Relaxed crystal structures

Ta2VBi (P4/nmm), relaxed in r2SCAN+rVV10:
{"group": "P4/nmm", "origin": 2, "cell": {"a": 3.333, "c": 14.485}, "sites": [["Ta", "2c", 0.25, 0.25, 0.1509], ["Ta", "2c", 0.25, 0.25, 0.7458], ["V", "2c", 0.25, 0.25, 0.95], ["Bi", "2c", 0.25, 0.25, 0.3871]]}

Ta2VBi (P42/mmc), relaxed in r2SCAN+rVV10:
{"group": "P4_2/mmc", "cell": {"a": 5.283, "c": 5.175}, "sites": [["Ta", "4k", 0.252, 0.5, 0.5], ["V", "2e", 0, 0, 0.25], ["Bi", "2c", 0, 0.5, 0]]}

Ta2VBi (I4/mcm), relaxed in r2SCAN+rVV10:
{"group": "I4/mcm", "cell": {"a": 10.786, "c": 5.107}, "sites": [["Ta", "16k", 0.0748, 0.206, 0], ["V", "4a", 0, 0, 0.25], ["V", "4b", 0, 0.5, 0.25], ["Bi", "8h", 0.1601, 0.6601, 0]]}

Ta5VBi2 (I4/mcm), relaxed in r2SCAN+rVV10:
{"group": "I4/mcm", "cell": {"a": 10.702, "c": 5.312}, "sites": [["Ta", "16k", 0.0666, 0.2099, 0], ["V", "4a", 0, 0, 0.25], ["Ta", "4b", 0, 0.5, 0.25], ["Bi", "8h", 0.1691, 0.6691, 0]]}

Ta2V (Cmmm), relaxed in r2SCAN+rVV10:
{"group": "Cmmm", "cell": {"a": 5.081, "b": 18.864, "c": 5.196}, "sites": [["V", "2a", 0, 0, 0], ["Ta", "4h", 0.2487, 0, 0.5], ["Ta", "4i", 0, 0.4307, 0], ["Ta", "8n", 0, 0.1357, 0.2475], ["V", "4j", 0, 0.3651, 0.5], ["Ta", "4i", 0, 0.2869, 0], ["V", "4f", 0.25, 0.25, 0.5]]}

Ta2VBi (R-3m), relaxed in r2SCAN+rVV10:
{"group": "R-3m", "cell": {"a": 5.204, "c": 200.419}, "sites": [["V", "9e", 0.5, 0, 0], ["Ta", "6c", 0, 0, 0.0074], ["V", "6c", "2/3", "1/3", 0.0097], ["Ta", "6c", "1/3", "2/3", 0.0122], ["V", "18h", 0.8375, 0.1625, 0.0195], ["Ta", "6c", "1/3", "2/3", 0.0268], ["V", "6c", "2/3", "1/3", 0.0292], ["Ta", "6c", 0, 0, 0.0316], ["V", "18h", 0.4983, 0.5017, 0.039], ["Ta", "6c", 0, 0, 0.0452], ["Ta", "6c", "1/3", "2/3", 0.0513], ["Ta", "6c", "2/3", "1/3", 0.0513], ["Ta", "6c", 0, 0, 0.0578], ["Ta", "18h", 0.4999, 0.5001, 0.0648], ["Ta", "6c", 0, 0, 0.072], ["Ta", "6c", "1/3", "2/3", 0.0782], ["Ta", "6c", "2/3", "1/3", 0.0782], ["Ta", "6c", 0, 0, 0.0848], ["Ta", "18h", 0.5002, 0.4998, 0.0916], ["Ta", "6c", 0, 0, 0.0995], ["Bi", "6c", "1/3", "2/3", 0.1047], ["Bi", "6c", "2/3", "1/3", 0.1051], ["Bi", "6c", 0, 0, 0.1155], ["Bi", "6c", "1/3", "2/3", 0.1223], ["Bi", "6c", "2/3", "1/3", 0.1303], ["Bi", "6c", 0, 0, 0.1371], ["Bi", "6c", "1/3", "2/3", 0.1446], ["Bi", "6c", "2/3", "1/3", 0.1521], ["Bi", "6c", 0, 0, 0.1593], ["Bi", "3b", 0, 0, 0.5]]}

Ta2VBi (P4/nmm), relaxed in r2SCAN+rVV10:
{"group": "P4/nmm", "origin": 2, "cell": {"a": 3.237, "c": 79.824}, "sites": [["V", "2c", 0.25, 0.25, 0.0091], ["Ta", "2c", 0.75, 0.75, 0.0284], ["Ta", "2c", 0.25, 0.25, 0.0496], ["Ta", "2c", 0.75, 0.75, 0.0705], ["Ta", "2c", 0.25, 0.25, 0.0917], ["V", "2c", 0.75, 0.75, 0.1111], ["V", "2c", 0.25, 0.25, 0.1292], ["Ta", "2c", 0.75, 0.75, 0.1485], ["Ta", "2c", 0.25, 0.25, 0.1697], ["Ta", "2c", 0.75, 0.75, 0.1907], ["Ta", "2c", 0.25, 0.25, 0.2119], ["V", "2c", 0.75, 0.75, 0.2311], ["V", "2c", 0.25, 0.25, 0.2493], ["Ta", "2c", 0.75, 0.75, 0.2679], ["Ta", "2c", 0.25, 0.25, 0.2879], ["Bi", "2c", 0.75, 0.75, 0.3138], ["Bi", "2c", 0.75, 0.75, 0.3587], ["Bi", "2c", 0.75, 0.75, 0.3973], ["Bi", "2c", 0.75, 0.75, 0.4407], ["Bi", "2c", 0.75, 0.75, 0.4793]]}

Ta2VBi (P-3m1), relaxed in r2SCAN+rVV10:
{"group": "P-3m1", "cell": {"a": 4.861, "c": 76.701}, "sites": [["V", "3e", 0.5, 0, 0], ["Ta", "2c", 0, 0, 0.0207], ["V", "2d", "2/3", "1/3", 0.0272], ["Ta", "2d", "1/3", "2/3", 0.0345], ["V", "6i", 0.8357, 0.1643, 0.0551], ["Ta", "2d", "1/3", "2/3", 0.0757], ["V", "2d", "2/3", "1/3", 0.0829], ["Ta", "2c", 0, 0, 0.0895], ["V", "6i", 0.4997, 0.5003, 0.1103], ["Ta", "2c", 0, 0, 0.1291], ["Ta", "2d", "1/3", "2/3", 0.1408], ["Ta", "2d", "2/3", "1/3", 0.1463], ["Ta", "2c", 0, 0, 0.164], ["Ta", "2d", "1/3", "2/3", 0.1759], ["Ta", "2d", "2/3", "1/3", 0.1859], ["Ta", "2c", 0, 0, 0.1985], ["Ta", "2d", "1/3", "2/3", 0.2108], ["Ta", "2d", "2/3", "1/3", 0.2223], ["Ta", "2c", 0, 0, 0.2337], ["Ta", "2d", "1/3", "2/3", 0.2467], ["Ta", "2d", "2/3", "1/3", 0.2588], ["Ta", "2c", 0, 0, 0.2684], ["Ta", "2d", "1/3", "2/3", 0.283], ["Ta", "2d", "2/3", "1/3", 0.2938], ["Bi", "2c", 0, 0, 0.305], ["Bi", "2d", "1/3", "2/3", 0.3229], ["Bi", "2d", "2/3", "1/3", 0.3462], ["Bi", "2c", 0, 0, 0.367], ["Bi", "2d", "1/3", "2/3", 0.3905], ["Bi", "2d", "2/3", "1/3", 0.4115], ["Bi", "2c", 0, 0, 0.4344], ["Bi", "2d", "1/3", "2/3", 0.4557], ["Bi", "2d", "2/3", "1/3", 0.4781], ["Bi", "1b", 0, 0, 0.5]]}

Ta2VBi (P21/m), relaxed in r2SCAN+rVV10:
{"group": "P2_1/m", "cell": {"a": 4.84, "b": 4.829, "c": 73.144, "beta": 93.34}, "sites": [["V", "2a", 0, 0, 0], ["Ta", "2e", 0.5111, 0.25, 0.0126], ["V", "2e", 0.2716, 0.75, 0.0253], ["V", "2e", 0.7728, 0.75, 0.0253], ["Ta", "2e", 0.0332, 0.25, 0.0378], ["V", "4f", 0.5444, 0, 0.0504], ["Ta", "2e", 0.0554, 0.75, 0.063], ["V", "2e", 0.3096, 0.25, 0.0755], ["V", "2e", 0.8233, 0.25, 0.0755], ["Ta", "2e", 0.5764, 0.75, 0.0868], ["V", "4f", 0.0901, -0.0232, 0.1023], ["Ta", "2e", 0.5968, 0.25, 0.1099], ["V", "2e", 0.6133, 0.75, 0.1286], ["Ta", "2e", 0.1169, 0.25, 0.1328], ["Ta", "2e", 0.1326, 0.75, 0.1504], ["Ta", "2e", 0.6334, 0.25, 0.1515], ["Ta", "2e", 0.6521, 0.75, 0.1726], ["Ta", "2e", 0.1521, 0.25, 0.1727], ["Ta", "2e", 0.1709, 0.75, 0.1941], ["Ta", "2e", 0.671, 0.25, 0.194], ["Ta", "2e", 0.6898, 0.75, 0.2155], ["Ta", "2e", 0.1897, 0.25, 0.2154], ["Ta", "2e", 0.2091, 0.75, 0.2373], ["Ta", "2e", 0.7088, 0.25, 0.2373], ["Ta", "2e", 0.7279, 0.75, 0.2589], ["Ta", "2e", 0.228, 0.25, 0.259], ["Ta", "2e", 0.2453, 0.75, 0.2787], ["Ta", "2e", 0.7453, 0.25, 0.2787], ["Bi", "2e", 0.7674, 0.75, 0.3036], ["Bi", "2e", 0.2671, 0.25, 0.3036], ["Bi", "2e", 0.3503, 0.75, 0.3485], ["Bi", "2e", 0.7547, 0.25, 0.3477], ["Bi", "2e", 0.2931, 0.75, 0.39], ["Bi", "2e", -0.1152, 0.25, 0.3892], ["Bi", "2e", 0.3886, 0.75, 0.4369], ["Bi", "2e", 0.7941, 0.25, 0.4354], ["Bi", "2e", 0.3453, 0.75, 0.4791], ["Bi", "2e", -0.0619, 0.25, 0.4769]]}

Ta2VBi (Cm), relaxed in r2SCAN+rVV10:
{"group": "Cm", "cell": {"a": 8.443, "b": 4.855, "c": 81.717, "beta": 92.5}, "sites": [["Ta", "2a", 0, 0, 0], ["Ta", "2a", 0.0124, 0, 0.0333], ["Ta", "2a", 0.0265, 0, 0.0662], ["Ta", "2a", 0.0417, 0, 0.0994], ["Ta", "2a", 0.0552, 0, 0.1329], ["Ta", "2a", 0.0696, 0, 0.1654], ["Ta", "2a", 0.0826, 0, 0.1984], ["Ta", "2a", 0.1085, 0, 0.2594], ["Ta", "2a", 0.1248, 0, 0.298], ["Ta", "2a", 0.1522, 0, 0.3627], ["Ta", "2a", 0.1687, 0, 0.4016], ["Ta", "2a", 0.2832, 0, 0.8876], ["Ta", "2a", 0.2987, 0, 0.9218], ["Ta", "2a", 0.3124, 0, 0.9553], ["Ta", "2a", 0.328, 0, 0.9887], ["Ta", "2a", 0.3416, 0, 0.022], ["Ta", "2a", 0.3546, 0, 0.0555], ["Ta", "2a", 0.3705, 0, 0.089], ["Ta", "2a", 0.384, 0, 0.1222], ["Ta", "2a", 0.3988, 0, 0.156], ["Ta", "2a", 0.4136, 0, 0.193], ["Ta", "2a", 0.6103, 0, 0.8775], ["Ta", "2a", 0.6274, 0, 0.9103], ["Ta", "2a", 0.6415, 0, 0.9444], ["Ta", "2a", 0.6561, 0, 0.978], ["Ta", "2a", 0.6711, 0, 0.0112], ["Ta", "2a", 0.6832, 0, 0.0444], ["Ta", "2a", 0.6986, 0, 0.0777], ["Ta", "2a", 0.7129, 0, 0.111], ["Ta", "2a", 0.7269, 0, 0.1442], ["Ta", "2a", 0.7408, 0, 0.1765], ["Ta", "2a", 0.754, 0, 0.2092], ["Ta", "2a", 0.7697, 0, 0.2465], ["Ta", "2a", 0.797, 0, 0.311], ["Ta", "2a", 0.8134, 0, 0.3497], ["Ta", "2a", 0.8409, 0, 0.4144], ["Ta", "2a", 0.8578, 0, 0.452], ["Ta", "2a", 0.9558, 0, 0.9014], ["Ta", "2a", 0.9707, 0, 0.9339], ["Ta", "2a", 0.9841, 0, 0.9667], ["V", "2a", 0.2611, 0, 0.2269], ["V", "2a", 0.3027, 0, 0.3303], ["V", "2a", 0.3498, 0, 0.4336], ["V", "2a", 0.439, 0, 0.2526], ["V", "2a", 0.4609, 0, 0.3045], ["V", "2a", 0.4828, 0, 0.3562], ["V", "2a", 0.5048, 0, 0.4078], ["V", "2a", 0.5304, 0, 0.4626], ["V", "2a", 0.619, 0, 0.2787], ["V", "2a", 0.6628, 0, 0.3819], ["V", "4b", 0.0115, 0.2496, 0.2269], ["V", "4b", 0.0564, 0.2463, 0.3304], ["V", "4b", 0.0988, 0.2514, 0.4337], ["V", "4b", 0.3655, 0.2535, 0.2787], ["V", "4b", 0.4091, 0.2537, 0.3819], ["Bi", "2a", 0.1811, 0, 0.6572], ["Bi", "2a", 0.1928, 0, 0.5294], ["Bi", "2a", 0.1957, 0, 0.4647], ["Bi", "2a", 0.2148, 0, 0.7859], ["Bi", "2a", 0.223, 0, 0.592], ["Bi", "2a", 0.2403, 0, 0.7217], ["Bi", "2a", 0.2635, 0, 0.8497], ["Bi", "2a", 0.5136, 0, 0.5718], ["Bi", "2a", 0.5227, 0, 0.7001], ["Bi", "2a", 0.5507, 0, 0.5063], ["Bi", "2a", 0.5579, 0, 0.6352], ["Bi", "2a", 0.5707, 0, 0.8284], ["Bi", "2a", 0.5851, 0, 0.7648], ["Bi", "2a", 0.8442, 0, 0.6144], ["Bi", "2a", 0.8672, 0, 0.743], ["Bi", "2a", 0.8677, 0, 0.4889], ["Bi", "2a", 0.8931, 0, 0.5488], ["Bi", "2a", 0.8977, 0, 0.6785], ["Bi", "2a", 0.9286, 0, 0.8078], ["Bi", "2a", 0.9389, 0, 0.867]]}

Ta2VBi (Pm), relaxed in r2SCAN+rVV10:
{"group": "Pm", "cell": {"a": 4.873, "b": 4.807, "c": 72.91, "beta": 90.76}, "sites": [["V", "1a", 0.25, 0, 0], ["V", "1a", 0.7504, 0, 0], ["Ta", "1b", 0.0034, 0.5, 0.0125], ["V", "2c", 0.5063, 0.2494, 0.0253], ["Ta", "1a", 0.0084, 0, 0.0378], ["V", "1b", 0.2595, 0.5, 0.0505], ["V", "1b", 0.7599, 0.5, 0.0503], ["Ta", "1a", 0.5127, 0, 0.0629], ["V", "2c", 0.0144, 0.2436, 0.0755], ["Ta", "1b", 0.5076, 0.5, 0.0868], ["V", "1a", 0.2983, 0, 0.105], ["V", "1a", 0.7452, 0, 0.1005], ["Ta", "1b", 0.0047, 0.5, 0.1097], ["Ta", "1b", 0.497, 0.5, 0.129], ["Ta", "1a", -0.0244, 0, 0.133], ["Ta", "1b", -0.0029, 0.5, 0.1523], ["Ta", "1a", 0.4916, 0, 0.152], ["Ta", "1b", 0.503, 0.5, 0.1735], ["Ta", "1a", 0.0017, 0, 0.1737], ["Ta", "1b", 0.0079, 0.5, 0.1952], ["Ta", "1a", 0.5069, 0, 0.1954], ["Ta", "1b", 0.5125, 0.5, 0.2169], ["Ta", "1a", 0.0117, 0, 0.2167], ["Ta", "1b", 0.0166, 0.5, 0.2383], ["Ta", "1a", 0.5167, 0, 0.2382], ["Ta", "1b", 0.5211, 0.5, 0.2597], ["Ta", "1a", 0.0214, 0, 0.2599], ["Ta", "1b", 0.0253, 0.5, 0.2813], ["Ta", "1a", 0.5254, 0, 0.2813], ["Ta", "1b", 0.5295, 0.5, 0.3028], ["Ta", "1a", 0.0295, 0, 0.3027], ["Ta", "1b", 0.0339, 0.5, 0.3243], ["Ta", "1a", 0.5338, 0, 0.3243], ["Ta", "1b", 0.5378, 0.5, 0.3459], ["Ta", "1a", 0.0383, 0, 0.3459], ["Ta", "1b", 0.0422, 0.5, 0.3673], ["Ta", "1a", 0.5422, 0, 0.3673], ["Ta", "1b", 0.5464, 0.5, 0.3891], ["Ta", "1a", 0.0463, 0, 0.3891], ["Ta", "1b", 0.0504, 0.5, 0.4108], ["Ta", "1a", 0.5507, 0, 0.4108], ["Ta", "1b", 0.5545, 0.5, 0.4306], ["Ta", "1a", 0.0545, 0, 0.4306], ["Bi", "1b", 0.0598, 0.5, 0.4554], ["Bi", "1a", 0.5594, 0, 0.4554], ["Bi", "1b", 0.625, 0.5, 0.5001], ["Bi", "1a", 1.0253, 0, 0.5], ["Bi", "1b", 0.5325, 0.5, 0.5419], ["Bi", "1a", 0.1257, 0, 0.5418], ["Bi", "1b", 0.6363, 0.5, 0.5873], ["Bi", "1a", 1.0339, 0, 0.5875], ["Bi", "1b", 0.5378, 0.5, 0.6305], ["Bi", "1a", 0.1346, 0, 0.6305], ["Bi", "1b", 0.6368, 0.5, 0.6744], ["Bi", "1a", 1.036, 0, 0.6749], ["Bi", "1b", 0.5322, 0.5, 0.7184], ["Bi", "1a", 0.13, 0, 0.7185], ["Bi", "1b", 0.6297, 0.5, 0.7617], ["Bi", "1a", 1.0315, 0, 0.7627], ["Bi", "1b", 0.4928, 0.5, 0.8053], ["Bi", "1a", 0.0837, 0, 0.8066], ["Bi", "1b", -0.0613, 0.5, 0.8369], ["Bi", "1a", 0.4725, 0, 0.8622], ["V", "2c", -0.0236, 0.2869, 0.8734], ["Ta", "1b", 0.4779, 0.5, 0.8885], ["V", "1a", 0.2231, 0, 0.8994], ["V", "1a", 0.736, 0, 0.8993], ["Ta", "1b", -0.0176, 0.5, 0.9118], ["V", "2c", 0.4851, 0.2486, 0.9244], ["Ta", "1a", -0.0122, 0, 0.9369], ["V", "1b", 0.24, 0.5, 0.9495], ["V", "1b", 0.7411, 0.5, 0.9495], ["Ta", "1a", 0.493, 0, 0.9621], ["V", "2c", -0.0044, 0.2498, 0.9747], ["Ta", "1b", 0.4982, 0.5, 0.9874]]}

Ta2VBi (P4/mmm), relaxed in r2SCAN+rVV10:
{"group": "P4/mmm", "cell": {"a": 3.311, "c": 29.455}, "sites": [["Ta", "1a", 0, 0, 0], ["Ta", "1b", 0, 0, 0.5], ["Ta", "2g", 0, 0, 0.1114], ["Ta", "2h", 0.5, 0.5, 0.0554], ["Ta", "2h", 0.5, 0.5, 0.4435], ["V", "2g", 0, 0, 0.3973], ["V", "2h", 0.5, 0.5, 0.1586], ["Bi", "2g", 0, 0, 0.2213], ["Bi", "2h", 0.5, 0.5, 0.3353]]}

Ta3Bi (P4/mmm), relaxed in r2SCAN+rVV10:
{"group": "P4/mmm", "cell": {"a": 3.409, "c": 29.16}, "sites": [["Ta", "1a", 0, 0, 0], ["Ta", "1b", 0, 0, 0.5], ["Ta", "2g", 0, 0, 0.109], ["Ta", "2h", 0.5, 0.5, 0.0544], ["Ta", "2h", 0.5, 0.5, 0.445], ["Ta", "2g", 0, 0, 0.3954], ["Ta", "2h", 0.5, 0.5, 0.1585], ["Bi", "2g", 0, 0, 0.2213], ["Bi", "2h", 0.5, 0.5, 0.3325]]}

Ta2VBi (P4/mmm), no spin, relaxed in r2SCAN+rVV10:
{"group": "P4/mmm", "cell": {"a": 3.309, "c": 29.131}, "sites": [["Ta", "1a", 0, 0, 0], ["Ta", "1b", 0, 0, 0.5], ["Ta", "2g", 0, 0, 0.1128], ["Ta", "2h", 0.5, 0.5, 0.0562], ["Ta", "2h", 0.5, 0.5, 0.4432], ["V", "2g", 0, 0, 0.397], ["V", "2h", 0.5, 0.5, 0.1589], ["Bi", "2g", 0, 0, 0.2203], ["Bi", "2h", 0.5, 0.5, 0.3355]]}
